Relaxed structures from a DFT study of a C vacancy near the interface of SiO2 on the polar faces of 4H-SiC

They can include metastable forms and reference structures, such as a clean host or a free molecule. Learned potentials proposed many of the starting structures, and made any amorphous part.

A periodic cell (C90H8O63Si120, charge -3, net moment 1 μB), relaxed in HSE06:
281
Lattice="11.0972 0 0 -0.4268 11.089 0 -0.8096 0.6209 25.9901" pbc="T T T"
C 4.067 4.623 0.512
C 3.174 7.612 0.635
C 7.974 1.037 0.74
C 4.944 1.623 0.652
C 0.979 5.287 0.738
C 6.164 6.85 0.706
C 8.282 9.019 0.705
C 10.86 0.102 0.777
C 1.897 2.368 0.775
C 10.026 3.043 0.801
C 7.044 3.883 0.778
C 9.191 6.057 0.816
C 0.187 8.276 0.806
C 5.314 9.806 0.779
C 2.326 10.549 0.766
Si 2.759 5.839 1.198
Si 3.638 2.883 1.263
Si 5.747 5.116 1.315
Si 7.04 10.314 1.293
Si 1.472 0.648 1.409
Si 6.608 2.17 1.366
Si 0.62 3.566 1.414
Si 8.745 4.31 1.413
Si 7.861 7.311 1.369
Si 4.886 8.077 1.35
Si 1.897 8.807 1.362
Si 9.99 9.487 1.399
Si 4.045 11.03 1.381
Si 9.641 1.354 1.521
Si -0.219 6.573 1.457
C 2.759 5.827 3.13
C 6.605 2.147 3.23
C 3.635 2.882 3.168
C 5.737 5.101 3.199
C 7.882 7.309 3.238
C 4.887 8.059 3.211
C 1.907 8.791 3.227
C 7.045 10.3 3.185
C 4.047 11.022 3.236
C 1.482 0.649 3.269
C 9.615 1.377 3.341
C 0.631 3.594 3.276
C 8.745 4.346 3.271
C -0.215 6.558 3.297
C 10.006 9.509 3.265
Si 2.358 4.104 3.848
Si 4.456 6.332 3.841
Si 6.182 0.421 3.876
Si 3.204 1.156 3.897
Si 0.229 1.875 3.948
Si 8.306 2.619 3.91
Si 5.32 3.373 3.862
Si 10.456 4.829 3.913
Si 7.444 5.585 3.872
Si 1.507 7.06 3.87
Si 9.587 7.794 3.907
Si 6.593 8.566 3.853
Si 3.611 9.294 3.881
Si 0.629 10.011 3.902
Si 8.731 10.739 3.919
C 6.203 0.42 5.717
C 5.325 3.368 5.747
C 2.361 4.102 5.743
C 4.461 6.326 5.723
C 1.497 7.053 5.748
C 6.588 8.563 5.736
C 3.602 9.266 5.725
C 3.212 1.144 5.768
C 0.221 1.875 5.808
C 8.313 2.626 5.774
C 10.454 4.834 5.778
C 7.448 5.589 5.75
C 9.588 7.797 5.775
C 0.631 10.013 5.781
C 8.735 10.742 5.78
Si 1.528 0.646 6.436
Si 9.593 1.381 6.4
Si 6.593 2.115 6.393
Si 3.633 2.847 6.415
Si 0.658 3.607 6.395
Si 8.734 4.352 6.387
Si 5.73 5.099 6.373
Si 2.773 5.826 6.394
Si -0.21 6.567 6.383
Si 7.857 7.331 6.372
Si 4.871 8.069 6.391
Si 1.925 8.787 6.409
Si 10.018 9.527 6.415
Si 7.005 10.288 6.419
Si 4.101 10.958 6.55
C 5.728 5.122 8.247
C 7.848 7.344 8.237
C 1.517 0.64 8.31
C 9.593 1.388 8.263
C 6.617 2.158 8.257
C 3.643 2.85 8.3
C 0.659 3.612 8.266
C 8.739 4.368 8.256
C 2.76 5.822 8.283
C -0.225 6.569 8.251
C 4.856 8.085 8.252
C 1.869 8.751 8.279
C 9.998 9.53 8.289
C 6.982 10.308 8.278
Si 10.047 3.101 8.843
Si 6.988 3.862 8.828
Si 9.15 6.125 8.818
Si 4.973 10.093 8.764
Si 7.863 0.915 8.895
Si 4.933 1.484 8.935
Si 1.944 2.366 8.919
Si 4.041 4.576 8.909
Si 1.056 5.338 8.902
Si 6.125 6.881 8.871
Si 3.187 7.573 8.895
Si 0.19 8.298 8.893
Si 8.241 9.082 8.887
Si 2.507 10.468 8.908
Si -0.632 11.258 8.901
C 10.047 3.102 10.708
C 6.977 3.864 10.684
C 9.15 6.131 10.67
C 7.865 0.937 10.818
C 1.907 2.41 10.836
C 4.029 4.619 10.822
C 1.043 5.346 10.817
C 6.148 6.849 10.776
C 3.176 7.578 10.814
C 0.178 8.299 10.79
C 8.274 9.061 10.789
C 5.273 9.817 10.82
C 2.298 10.526 10.847
C -0.678 11.281 10.799
C 4.877 1.682 10.924
Si 8.723 4.363 11.079
Si 1.466 0.669 11.403
Si 9.571 1.428 11.429
Si 6.588 2.177 11.439
Si 0.603 3.621 11.44
Si 5.76 5.11 11.368
Si 2.76 5.858 11.432
Si -0.268 6.569 11.379
Si 7.862 7.318 11.362
Si 4.887 8.109 11.417
Si 1.884 8.816 11.408
Si 9.995 9.55 11.374
Si 6.969 10.289 11.396
Si 3.606 2.909 11.492
Si 4.007 11.013 11.472
C 8.732 4.347 12.807
C 1.461 0.691 13.28
C 5.807 5.093 13.265
C -0.296 6.538 13.29
C 7.888 7.28 13.272
C 1.864 8.796 13.302
C 10.003 9.566 13.258
C 7.007 10.293 13.318
C 9.572 1.462 13.424
C 6.62 2.189 13.392
C 0.554 3.635 13.411
C 2.772 5.865 13.352
C 4.902 8.065 13.402
C 4.003 10.994 13.431
C 3.567 2.936 13.477
Si 10.185 4.802 13.829
Si 7.628 5.449 13.772
Si 9.583 7.822 13.823
Si 6.158 0.438 13.949
Si 8.347 2.889 13.861
Si 5.339 3.422 13.943
Si 4.542 6.313 13.899
Si 1.41 7.075 13.883
Si 6.645 8.541 13.932
Si 0.606 10.052 13.871
Si 8.711 10.785 13.905
Si 3.15 1.159 13.962
Si 0.208 1.882 13.982
Si 2.24 4.203 14.026
Si 3.546 9.229 14.017
C 8.716 4.421 15.122
H 1.249 7.121 15.335
O 4.763 6.169 15.547
O 9.528 7.946 15.464
O 0.654 10.216 15.531
O 6.074 0.449 15.584
O 2.93 1.052 15.606
O 5.503 3.635 15.59
O 6.977 8.57 15.58
O 8.726 10.522 15.551
O 0.393 1.663 15.664
O 1.987 4.494 15.661
O 3.316 8.953 15.658
Si 8.474 9.009 16.091
Si 1.506 0.552 16.199
H 8.7 4.467 16.207
Si 5.171 4.923 16.494
H 10.378 1.743 17.047
Si 6.206 0.764 17.131
Si 2.398 5.147 17.079
O 2.434 6.76 17.114
Si 3.066 8.256 17.096
O 7.426 1.797 17.347
O 3.876 4.586 17.414
O 6.256 5.286 17.643
O 4.871 1.475 17.738
O 8.734 8.951 17.671
O 4.518 8.2 17.802
O 1.202 11.497 17.813
O 10.009 1.57 17.926
O 6.049 10.432 17.882
O 2.077 9.099 18.073
O 1.505 4.606 18.325
Si 8.603 2.167 18.378
O 8.707 3.787 18.528
Si 5.561 9.086 18.634
O 8.932 6.492 18.718
Si 8.375 8.005 18.914
Si 1.472 10.331 18.922
O 6.766 8.09 19.045
Si 4.538 2.229 19.129
Si 5.854 5.049 19.226
O 2.976 2.613 19.279
O 5.46 3.499 19.419
Si 8.672 5.086 19.489
Si 1.877 3.728 19.64
H 4.811 5.95 19.709
O 0.072 10.025 19.665
O 8.191 1.462 19.779
O 4.852 9.565 19.994
O 7.193 5.241 20.123
O 0.515 3.034 20.177
O 9.037 8.611 20.244
O 2.505 10.678 20.15
O 4.952 1.178 20.275
O 9.759 4.865 20.66
Si 4.052 10.781 20.664
Si 10.089 9.688 20.814
O 2.434 4.66 20.874
Si 8.679 1.167 21.281
Si -0.522 3.613 21.29
O 9.253 10.98 21.314
O 9.546 2.465 21.731
O 1.053 6.692 21.762
O -0.252 8.995 22.065
O 7.348 0.944 22.194
Si 1.662 5.246 22.181
O 4.517 10.701 22.213
O 0.416 4.219 22.481
Si 0.196 7.625 22.774
Si 5.628 11.536 23.069
O 9.978 6.776 23.226
O 2.542 5.492 23.509
O 5.233 1.579 23.838
O 1.157 7.915 24.04
O 8.855 4.443 24.119
O 4.104 3.692 24.226
O 9.77 2.021 24.333
O 5.073 5.989 24.31
O 3.937 8.176 24.279
O 6.672 8.246 24.29
O 2.377 10.104 24.34
O 8.714 10.376 24.347
O 6.178 10.645 24.276
O 0.007 11.243 24.344
O 2.642 1.563 24.369
Si 9.598 5.863 24.504
Si 3.683 5.166 24.631
Si 4.084 2.2 24.774
Si 5.32 7.506 24.843
Si 2.446 8.555 24.791
Si 7.32 9.669 24.854
Si 1.505 11.312 24.929
Si 9.642 11.62 24.918
Si 8.814 3.109 25.08
O 7.463 2.132 25.348
O -0.088 5.672 25.31
O 8.545 6.74 25.367
H 1.004 2.998 25.672
H 6.272 4.499 25.676
H -0.651 8.85 25.704
H 4.474 10.437 25.679

A periodic cell (C181H16O126Si240, charge +2), relaxed in HSE06:
563
Lattice="10.6704 11.089 0 -11.524 11.089 0 -0.8096 0.6209 25.9901" pbc="T T T"
C 4.058 4.633 0.512
C 3.631 15.723 0.511
C 3.166 7.623 0.635
C 2.739 18.713 0.637
C 0.968 5.3 0.732
C -4.944 6.863 0.713
C 6.154 6.862 0.712
C -2.826 9.031 0.711
C 8.272 9.031 0.712
C -3.562 12.135 0.743
C 7.537 12.135 0.742
C -6.591 12.722 0.659
C 4.507 12.723 0.657
C 0.541 16.389 0.732
C 1.886 2.381 0.773
C -1.084 3.051 0.804
C -1.914 6.068 0.815
C 0.18 8.289 0.816
C -5.794 9.817 0.792
C 5.305 9.816 0.792
C -8.78 10.56 0.772
C 2.316 10.561 0.771
C -0.675 11.202 0.779
C 10.423 11.202 0.78
C 1.458 13.471 0.772
C -1.511 14.14 0.804
C -4.493 14.978 0.79
C 6.604 14.98 0.79
C -2.34 17.156 0.815
C -0.245 19.379 0.816
Si 2.75 5.849 1.174
Si -7.897 13.985 1.24
Si 3.199 13.99 1.231
Si 2.323 16.942 1.174
Si -6.224 8.087 1.337
Si 4.874 8.082 1.33
Si 1.892 8.816 1.342
Si -4.066 10.327 1.277
Si 7.036 10.326 1.27
Si -5.791 16.216 1.297
Si 5.307 16.221 1.296
Si 0.606 3.578 1.394
Si -2.36 4.32 1.397
Si -0.228 6.583 1.443
Si -3.246 7.322 1.353
Si -1.12 9.5 1.381
Si -7.065 11.043 1.369
Si 4.032 11.044 1.355
Si -10.065 11.75 1.39
Si 1.027 11.751 1.382
Si -4.93 13.264 1.359
Si 6.17 13.266 1.352
Si 0.177 14.67 1.392
Si -2.789 15.408 1.397
Si -0.654 17.674 1.443
Si -3.671 18.409 1.352
Si 1.467 19.908 1.351
Si -1.543 20.589 1.383
Si -1.894 12.455 1.506
Si 9.208 12.454 1.506
C 2.749 5.842 3.131
C 2.322 16.932 3.131
C -3.223 7.319 3.239
C -6.222 8.072 3.223
C 4.878 8.069 3.222
C 1.901 8.803 3.239
C -4.065 10.313 3.198
C 7.035 10.311 3.198
C -7.064 11.036 3.249
C -4.931 13.24 3.245
C 6.167 13.243 3.245
C -7.904 13.986 3.17
C 3.193 13.99 3.168
C -5.798 16.2 3.201
C 5.299 16.201 3.201
C -3.649 18.407 3.238
C 1.477 19.894 3.24
C 0.618 3.608 3.273
C -2.363 4.357 3.272
C -0.223 6.571 3.298
C -1.1 9.521 3.265
C 4.034 11.035 3.25
C -10.057 11.756 3.27
C 1.038 11.757 3.269
C -1.923 12.477 3.342
C 9.174 12.476 3.343
C 0.191 14.698 3.273
C -2.79 15.446 3.271
C -0.649 17.66 3.298
C -1.526 20.61 3.267
Si 2.341 4.123 3.824
Si 4.446 6.335 3.821
Si 1.494 7.065 3.85
Si -4.508 8.573 3.836
Si 6.594 8.567 3.83
Si 3.602 9.295 3.834
Si 5.754 11.521 3.832
Si 2.749 12.277 3.826
Si -6.216 14.474 3.845
Si 4.882 14.482 3.839
Si 1.91 15.22 3.821
Si 4.019 17.433 3.823
Si 0.212 1.895 3.925
Si -0.653 4.842 3.894
Si -3.661 5.597 3.854
Si -1.52 7.803 3.888
Si -7.492 9.308 3.868
Si 0.611 10.024 3.876
Si -2.376 10.75 3.9
Si 8.73 10.75 3.9
Si -5.355 11.518 3.864
Si -8.34 12.267 3.86
Si -0.222 12.988 3.922
Si -3.229 13.722 3.892
Si 7.875 13.724 3.891
Si -1.082 15.934 3.894
Si -4.088 16.682 3.854
Si 1.069 18.162 3.853
Si -1.942 18.892 3.889
Si 0.192 21.115 3.883
C 2.343 4.126 5.737
C -3.657 5.596 5.748
C 4.451 6.346 5.73
C 1.494 7.074 5.75
C -4.509 8.566 5.737
C 6.589 8.565 5.735
C -6.213 14.471 5.747
C 4.884 14.471 5.745
C 1.917 15.211 5.737
C -4.084 16.685 5.748
C 4.025 17.433 5.729
C 1.066 18.161 5.75
C 0.198 1.897 5.8
C -0.656 4.849 5.774
C -1.514 7.807 5.772
C -7.492 9.305 5.762
C 3.603 9.293 5.765
C 0.619 10.029 5.775
C -2.375 10.754 5.782
C 8.719 10.754 5.784
C -5.356 11.506 5.757
C 5.748 11.508 5.762
C -8.342 12.263 5.763
C 2.749 12.267 5.766
C -0.225 12.985 5.799
C -3.228 13.721 5.774
C 7.865 13.719 5.776
C -1.081 15.937 5.774
C -1.941 18.896 5.773
C 0.192 21.118 5.778
Si 4.032 11.024 6.155
Si 0.641 3.628 6.381
Si -2.371 4.364 6.37
Si 2.761 5.84 6.382
Si -0.22 6.577 6.368
Si -3.237 7.33 6.36
Si -6.215 8.07 6.37
Si 4.896 8.056 6.36
Si 1.891 8.793 6.378
Si -1.096 9.529 6.395
Si -4.086 10.278 6.396
Si 7.023 10.265 6.387
Si -7.062 11.027 6.391
Si -10.042 11.757 6.405
Si 1.039 11.751 6.394
Si -1.95 12.483 6.383
Si 9.153 12.484 6.386
Si -4.94 13.226 6.377
Si 6.158 13.242 6.369
Si -7.911 13.98 6.388
Si 3.19 13.996 6.378
Si 0.211 14.719 6.38
Si -2.797 15.449 6.372
Si -5.794 16.197 6.358
Si 5.302 16.209 6.357
Si 2.336 16.936 6.381
Si -0.642 17.667 6.37
Si -3.655 18.411 6.359
Si 1.48 19.887 6.389
Si -1.512 20.618 6.398
C -2.368 4.353 8.248
C -0.207 6.585 8.244
C -3.236 7.334 8.236
C -2.793 15.449 8.249
C -5.802 16.208 8.242
C 5.298 16.199 8.242
C -0.639 17.672 8.246
C -3.666 18.426 8.236
C 0.645 3.629 8.258
C 2.76 5.844 8.28
C -6.212 8.064 8.264
C 4.873 8.081 8.258
C -9.192 8.796 8.279
C 1.927 8.805 8.271
C -1.082 9.537 8.281
C -4.083 10.282 8.286
C 6.996 10.294 8.281
C -7.063 11.022 8.287
C -10.046 11.76 8.293
C 1.074 11.765 8.284
C -1.94 12.481 8.256
C 9.147 12.48 8.258
C -4.942 13.218 8.259
C 6.144 13.195 8.255
C -7.91 13.976 8.286
C 3.184 13.955 8.28
C 0.22 14.717 8.258
C 2.332 16.925 8.279
C -1.519 20.628 8.282
Si -1.937 6.119 8.826
Si -4.532 14.948 8.836
Si 6.566 14.96 8.841
Si -2.359 17.203 8.826
Si -1.053 3.106 8.852
Si 1.053 5.344 8.914
Si -4.934 6.837 8.89
Si -7.908 7.568 8.919
Si 3.186 7.553 8.926
Si 0.185 8.3 8.907
Si -2.806 9.047 8.905
Si -5.79 9.786 8.923
Si -8.764 10.523 8.917
Si -11.758 11.268 8.912
Si -0.676 11.262 8.914
Si -3.651 12.008 8.918
Si 7.46 12.012 8.928
Si -6.641 12.741 8.943
Si -9.612 13.49 8.927
Si 1.474 13.501 8.935
Si -1.485 14.198 8.851
Si -7.491 15.694 8.921
Si 3.611 15.711 8.926
Si 0.624 16.438 8.914
Si -5.349 17.913 8.895
Si -0.228 19.39 8.904
Si -3.219 20.126 8.911
Si 5.379 9.716 8.971
Si 2.248 10.499 8.956
Si 4.48 12.842 8.998
C -1.043 3.093 10.708
C -1.933 6.122 10.669
C -1.471 14.183 10.707
C -4.541 14.938 10.683
C 6.556 14.935 10.683
C -2.363 17.212 10.67
C 1.053 5.343 10.818
C -4.931 6.83 10.782
C -7.903 7.568 10.82
C 3.194 7.566 10.82
C 0.197 8.297 10.788
C -2.8 9.046 10.794
C -5.787 9.784 10.824
C 5.306 9.789 10.826
C -8.768 10.524 10.802
C 2.338 10.528 10.801
C -11.765 11.275 10.798
C -0.664 11.276 10.796
C -3.644 12.013 10.824
C 7.454 12.014 10.826
C -9.615 13.499 10.829
C 1.481 13.503 10.829
C -7.485 15.698 10.822
C 3.612 15.697 10.823
C 0.625 16.433 10.819
C -5.36 17.923 10.783
C -0.233 19.385 10.789
C -3.231 20.137 10.796
C -6.643 12.74 10.867
C 4.453 12.737 10.871
Si -2.359 4.356 11.093
Si -2.793 15.445 11.093
Si -5.324 5.098 11.393
Si -0.258 6.558 11.399
Si -3.215 7.3 11.389
Si -9.2 8.801 11.42
Si 1.896 8.784 11.426
Si -1.086 9.543 11.399
Si -4.078 10.281 11.442
Si -10.048 11.765 11.409
Si 1.036 11.779 11.415
Si -5.753 16.178 11.391
Si -0.686 17.653 11.4
Si -3.64 18.387 11.393
Si -1.505 20.634 11.398
Si -1.5 1.429 11.461
Si 0.606 3.62 11.46
Si 2.763 5.835 11.459
Si 4.896 8.045 11.476
Si -6.196 8.063 11.467
Si 7.036 10.287 11.451
Si -7.075 10.998 11.483
Si 4.024 11 11.499
Si -1.941 12.519 11.458
Si -4.919 13.254 11.453
Si 6.198 13.259 11.464
Si -7.922 13.988 11.505
Si 3.16 14.004 11.515
Si 0.169 14.719 11.463
Si 2.335 16.938 11.458
C -2.359 4.338 12.813
C -2.784 15.427 12.814
C -5.279 5.082 13.264
C -0.286 6.532 13.294
C -3.196 7.269 13.278
C -9.22 8.796 13.29
C 1.879 8.798 13.289
C -1.08 9.558 13.26
C -4.077 10.281 13.325
C 7.018 10.281 13.326
C -10.048 11.767 13.261
C 1.052 11.766 13.259
C -5.706 16.171 13.264
C -0.713 17.62 13.295
C -3.623 18.357 13.28
C -1.508 20.647 13.261
C -1.514 1.453 13.429
C 0.563 3.626 13.406
C 2.784 5.859 13.356
C -6.178 8.056 13.402
C 4.919 8.056 13.402
C -7.078 10.98 13.401
C 4.02 10.981 13.399
C -1.94 12.541 13.426
C -4.903 13.268 13.379
C 6.193 13.267 13.38
C 0.136 14.716 13.406
C 2.357 16.948 13.356
C -7.942 14.011 13.462
C 3.155 14.011 13.46
Si -0.903 4.792 13.843
Si -3.458 5.438 13.791
Si -1.503 7.814 13.845
Si -1.333 15.883 13.846
Si -3.886 16.523 13.791
Si -1.928 18.903 13.846
Si -2.738 2.884 13.877
Si -6.542 6.301 13.923
Si 4.556 6.294 13.923
Si 1.419 7.069 13.895
Si -10.478 10.047 13.884
Si 0.614 10.046 13.883
Si -2.371 10.774 13.93
Si 8.733 10.774 13.932
Si -3.17 13.971 13.874
Si 0.993 18.163 13.896
Si 0.228 1.873 13.995
Si 2.245 4.195 14.045
Si -4.433 8.528 13.96
Si 6.667 8.523 13.962
Si -7.543 9.216 14.036
Si 3.554 9.211 14.039
Si -5.356 11.519 13.968
Si 5.745 11.521 13.973
Si -8.363 12.235 13.963
Si 2.732 12.238 13.965
Si -0.205 12.964 13.993
Si -6.175 14.504 13.962
Si 4.923 14.509 13.963
Si 1.814 15.292 14.046
C -2.378 4.408 15.13
C -2.805 15.496 15.131
H 1.259 7.154 15.34
H 0.831 18.231 15.342
O -6.299 6.16 15.545
O 4.799 6.165 15.545
O -1.557 7.945 15.47
O -10.432 10.216 15.524
O 0.671 10.216 15.522
O -1.988 19.033 15.472
O 0.428 1.658 15.649
O -4.102 8.56 15.585
O 6.991 8.562 15.585
O -7.776 8.935 15.647
O 3.323 8.938 15.647
O -2.359 10.51 15.555
O 8.731 10.51 15.556
O -5.462 11.537 15.58
O 5.629 11.537 15.581
O -8.575 12.114 15.589
O 2.524 12.113 15.588
O 0.005 12.746 15.646
O -6.009 14.725 15.586
O 5.085 14.72 15.587
O 1.98 4.492 15.653
O 1.556 15.575 15.655
Si -2.609 9.002 16.127
Si -3.037 20.09 16.129
H -2.396 4.448 16.215
Si -9.997 11.632 16.221
Si 1.1 11.631 16.222
H -2.823 15.536 16.216
Si -6.341 16.006 16.52
Si 4.755 16.004 16.521
H -0.699 1.779 17.098
Si 2.391 5.138 17.093
O 2.437 6.753 17.075
Si -8.027 8.247 17.113
Si 3.07 8.247 17.116
Si -5.307 11.839 17.148
H -1.129 12.874 17.097
Si 1.965 16.226 17.095
O 2.012 17.839 17.077
Si 5.788 11.839 17.151
O -4.076 12.863 17.322
O 7.02 12.863 17.321
O -7.653 15.661 17.39
O 3.444 15.657 17.392
O -4.833 5.277 17.652
O -2.345 8.943 17.691
O -6.641 12.55 17.741
O 4.454 12.55 17.744
O -5.26 16.371 17.652
O -2.775 20.033 17.692
O -6.571 8.19 17.793
O 4.527 8.191 17.792
O -9.879 11.492 17.818
O 1.22 11.492 17.817
O -1.087 1.544 17.949
O -5.034 10.403 17.855
O 6.062 10.403 17.855
O -1.512 12.637 17.949
O -9.027 9.097 18.055
O 2.071 9.1 18.056
O 1.502 4.594 18.325
O 1.074 15.679 18.325
Si -2.923 13.248 18.387
Si 8.174 13.247 18.387
O -2.388 3.78 18.503
O -2.815 14.87 18.504
Si -5.526 9.071 18.639
Si 5.572 9.07 18.64
O -2.155 6.479 18.706
O -2.582 17.569 18.707
Si -2.713 7.985 18.936
Si -9.625 10.318 18.937
Si 1.471 10.319 18.939
Si -3.14 19.074 18.938
O -4.323 8.071 19.036
O -4.751 19.161 19.038
Si -6.978 13.307 19.139
Si 4.117 13.308 19.142
Si -5.225 5.038 19.25
Si -5.653 16.128 19.249
O -8.539 13.699 19.267
O 2.557 13.697 19.27
O -6.048 14.575 19.404
O 5.047 14.575 19.408
Si -2.407 5.073 19.483
Si -2.835 16.162 19.483
Si 1.881 3.712 19.648
Si 1.453 14.8 19.649
H -6.276 5.937 19.718
O 0.063 10.02 19.655
H -6.703 17.025 19.718
O -0.364 21.107 19.655
O -3.355 12.552 19.781
O 7.74 12.552 19.781
O -6.236 9.561 19.988
O 4.859 9.561 19.988
O -3.882 5.227 20.13
O -4.309 16.317 20.13
O 0.527 3.009 20.185
O -8.59 10.656 20.155
O 2.507 10.657 20.157
O 0.099 14.097 20.187
O -2.053 8.593 20.262
O -6.573 12.255 20.284
O 4.524 12.255 20.287
O -2.481 19.682 20.264
O -1.316 4.85 20.644
O -1.743 15.939 20.644
Si -7.043 10.767 20.668
Si 4.054 10.767 20.669
Si -1.012 9.689 20.815
Si -1.437 20.778 20.815
O 2.434 4.658 20.873
O 2.006 15.747 20.872
Si -0.515 3.597 21.288
O -1.854 10.976 21.311
O 9.243 10.976 21.31
Si -2.852 12.254 21.28
Si 8.246 12.254 21.278
Si -0.944 14.686 21.29
O -1.556 2.459 21.735
O -1.982 13.547 21.738
O 1.058 6.698 21.765
O 0.631 17.788 21.765
O -0.241 9.014 22.071
O -0.668 20.103 22.073
Si 1.654 5.244 22.172
O -6.581 10.683 22.219
O 4.517 10.681 22.22
O -4.174 12.026 22.21
O 6.924 12.025 22.209
Si 1.227 16.334 22.171
O 0.412 4.218 22.485
O -0.015 15.307 22.485
Si 0.196 7.635 22.76
Si -0.23 18.725 22.762
Si -5.474 11.528 23.062
Si 5.625 11.526 23.062
O -1.121 6.791 23.224
O -1.547 17.88 23.224
O 2.533 5.494 23.511
O 2.107 16.581 23.51
O -6.298 12.655 23.847
O 4.799 12.654 23.846
O -2.269 4.465 24.132
O 1.145 7.922 24.05
O -2.696 15.554 24.132
O 0.717 19.01 24.052
O -7.401 14.789 24.246
O 3.699 14.79 24.246
O -1.34 2.034 24.341
O -6.02 5.994 24.329
O -7.165 8.184 24.288
O -4.421 8.246 24.306
O 3.935 8.188 24.288
O -4.933 10.652 24.298
O 6.164 10.652 24.301
O -1.765 13.125 24.342
O -6.449 17.083 24.328
O -4.846 19.335 24.305
O -8.715 10.119 24.354
O 2.383 10.12 24.355
O -2.386 10.378 24.361
O -11.098 11.25 24.355
O -0.002 11.25 24.355
O -8.898 12.675 24.387
O 2.199 12.676 24.387
O -2.812 21.467 24.361
Si -1.504 5.878 24.49
Si -1.931 16.967 24.489
Si -7.846 16.262 24.61
Si 3.252 16.265 24.608
Si -5.781 7.517 24.833
Si 5.317 7.515 24.831
Si -8.66 8.564 24.774
Si 2.438 8.563 24.771
Si -3.786 9.676 24.844
Si 7.314 9.675 24.843
Si -7.442 13.291 24.76
Si 3.656 13.292 24.755
Si -9.598 11.325 24.918
Si 1.498 11.325 24.914
Si -1.468 11.632 24.902
Si 9.632 11.631 24.904
Si -2.3 3.124 25.067
Si -2.729 14.213 25.067
O -0.099 5.662 25.315
O -0.526 16.749 25.315
O -2.536 6.768 25.376
O -4.076 13.233 25.361
O 7.02 13.234 25.361
O -2.963 17.858 25.376
H 0.994 3.009 25.669
H -0.649 8.863 25.711
H -6.633 10.449 25.689
H 4.466 10.448 25.689
H 0.564 14.101 25.668
H -5.274 15.586 25.685
H 5.825 15.589 25.686
H -1.074 19.954 25.712
